Relaxed structures: Fm-3m MgO(100) on R-3m KDyS2(10-14)

4 cells of MgO(100) on 1 of KDyS2(10-14), with [001] along [1-210]; the film is strained by +3.1% and −4.0% in the plane and +0.6% along its normal. The learned potential PET-MAD placed the film on the substrate, for up to three pairs of terminations. DFT then relaxed up to 6 Å on each side of the interface, with the rest of the substrate held and the rest of the film rigid, and the same atoms of each slab alone.

The interface (7 Dy, 7 K, 36 Mg, 36 O and 14 S atoms), relaxed in r2SCAN+rVV10:
100
Lattice="4.0184 0 0 0 8.6279 0 0 0 51.2" pbc="T T F"
K 0.005 5.969 6.733
S 2.012 8.453 6.728
Dy 0 1.564 7.112
S 2.011 3.482 7.079
S 0.001 1.685 9.757
Dy 2.009 3.602 9.828
K 2.011 7.853 9.83
S 0 5.452 10.007
S 2.009 3.582 12.605
K 0 1.142 12.786
Dy 0 5.456 12.786
S 2.009 7.329 12.967
S 0 5.454 15.539
K 2.009 3.013 15.72
Dy 2.009 7.327 15.72
S 0 0.573 15.901
S 2.009 7.325 18.473
Dy 0 0.571 18.654
K 0 4.885 18.654
S 2.009 2.444 18.835
S 0 0.58 21.422
Dy 2.009 2.424 21.6
K 2.009 6.801 21.578
S 4.018 4.335 21.692
S 2.009 2.552 24.333
Dy 4.016 4.455 24.318
K 4.017 0.098 24.641
S 2.01 6.226 24.628
Mg 2.035 6.406 27.465
O 0.026 2.107 27.611
Mg 2.035 2.12 27.568
O 2.037 4.251 27.623
O 0.025 6.411 27.632
O 2.036 8.59 27.562
Mg 0.027 8.567 27.745
Mg 0.028 4.263 27.768
O 2.036 2.102 29.745
Mg 0.026 6.421 29.739
Mg 0.026 2.105 29.752
O 0.027 4.26 29.779
Mg 2.036 4.276 29.765
O 2.035 6.426 29.752
O 0.027 8.58 29.761
Mg 2.036 8.568 29.752
O 0.026 2.107 31.864
Mg 2.036 2.107 31.86
Mg 0.027 4.268 31.875
O 2.036 4.265 31.867
O 0.026 6.425 31.865
Mg 2.036 6.425 31.859
Mg 0.026 8.578 31.871
O 2.036 8.581 31.863
Mg 0.026 2.111 33.974
O 2.036 2.111 33.974
O 0.026 4.268 33.974
Mg 2.036 4.268 33.974
Mg 0.026 6.425 33.974
O 2.036 6.425 33.974
O 0.026 8.582 33.974
Mg 2.036 8.582 33.974
O 0.026 2.111 36.079
Mg 2.036 2.111 36.079
Mg 0.026 4.268 36.079
O 2.036 4.268 36.079
O 0.026 6.425 36.079
Mg 2.036 6.425 36.079
Mg 0.026 8.582 36.079
O 2.036 8.582 36.079
Mg 0.026 2.111 38.185
O 2.036 2.111 38.185
O 0.026 4.268 38.185
Mg 2.036 4.268 38.185
Mg 0.026 6.425 38.185
O 2.036 6.425 38.185
O 0.026 8.582 38.185
Mg 2.036 8.582 38.185
O 0.025 2.11 40.275
Mg 2.035 2.11 40.293
Mg 0.026 4.267 40.293
O 2.034 4.267 40.275
O 0.025 6.424 40.275
Mg 2.035 6.424 40.293
Mg 0.026 8.581 40.293
O 2.034 8.581 40.275
Mg 0.025 2.111 42.395
O 2.034 2.108 42.376
O 0.024 4.265 42.376
Mg 2.034 4.268 42.395
Mg 0.025 6.425 42.395
O 2.034 6.422 42.376
O 0.024 8.579 42.376
Mg 2.034 8.582 42.395
O 0.025 2.107 44.505
Mg 2.034 2.108 44.49
Mg 0.025 4.265 44.49
O 2.034 4.264 44.505
O 0.025 6.421 44.505
Mg 2.034 6.422 44.49
Mg 0.025 8.579 44.49
O 2.034 8.578 44.505

The strained slab of Fm-3m MgO(100) alone (36 Mg and 36 O atoms), relaxed in r2SCAN+rVV10:
72
Lattice="4.0184 0 0 0 8.6279 0 0 0 30.24" pbc="T T F"
O 0.026 2.133 6.662
Mg 2.035 2.133 6.702
Mg 0.026 4.29 6.702
O 2.035 4.29 6.662
O 0.026 6.447 6.662
Mg 2.035 6.447 6.702
Mg 0.026 8.604 6.702
O 2.035 8.604 6.662
Mg 0.026 2.133 8.791
O 2.035 2.133 8.798
O 0.026 4.29 8.798
Mg 2.035 4.29 8.791
Mg 0.026 6.447 8.791
O 2.035 6.447 8.798
O 0.026 8.604 8.798
Mg 2.035 8.604 8.791
O 0.026 2.133 10.905
Mg 2.035 2.133 10.905
Mg 0.026 4.29 10.905
O 2.035 4.29 10.904
O 0.026 6.447 10.904
Mg 2.035 6.447 10.905
Mg 0.026 8.604 10.905
O 2.035 8.604 10.905
Mg 0.026 2.134 13.014
O 2.036 2.134 13.014
O 0.026 4.291 13.014
Mg 2.036 4.291 13.014
Mg 0.026 6.448 13.014
O 2.036 6.448 13.014
O 0.026 8.605 13.014
Mg 2.036 8.605 13.014
O 0.026 2.134 15.12
Mg 2.036 2.134 15.12
Mg 0.026 4.291 15.12
O 2.036 4.291 15.12
O 0.026 6.448 15.12
Mg 2.036 6.448 15.12
Mg 0.026 8.605 15.12
O 2.036 8.605 15.12
Mg 0.026 2.134 17.225
O 2.036 2.134 17.225
O 0.026 4.291 17.225
Mg 2.036 4.291 17.225
Mg 0.026 6.448 17.225
O 2.036 6.448 17.225
O 0.026 8.605 17.225
Mg 2.036 8.605 17.225
O 0.025 2.132 19.315
Mg 2.035 2.132 19.333
Mg 0.026 4.29 19.333
O 2.034 4.289 19.315
O 0.025 6.446 19.315
Mg 2.035 6.447 19.333
Mg 0.026 8.604 19.333
O 2.034 8.603 19.315
Mg 0.025 2.134 21.435
O 2.033 2.13 21.416
O 0.024 4.287 21.416
Mg 2.034 4.291 21.435
Mg 0.025 6.448 21.435
O 2.033 6.444 21.416
O 0.024 8.601 21.416
Mg 2.034 8.605 21.435
O 0.025 2.13 23.545
Mg 2.034 2.131 23.53
Mg 0.025 4.288 23.53
O 2.034 4.287 23.545
O 0.025 6.444 23.545
Mg 2.034 6.445 23.53
Mg 0.025 8.602 23.53
O 2.034 8.601 23.545
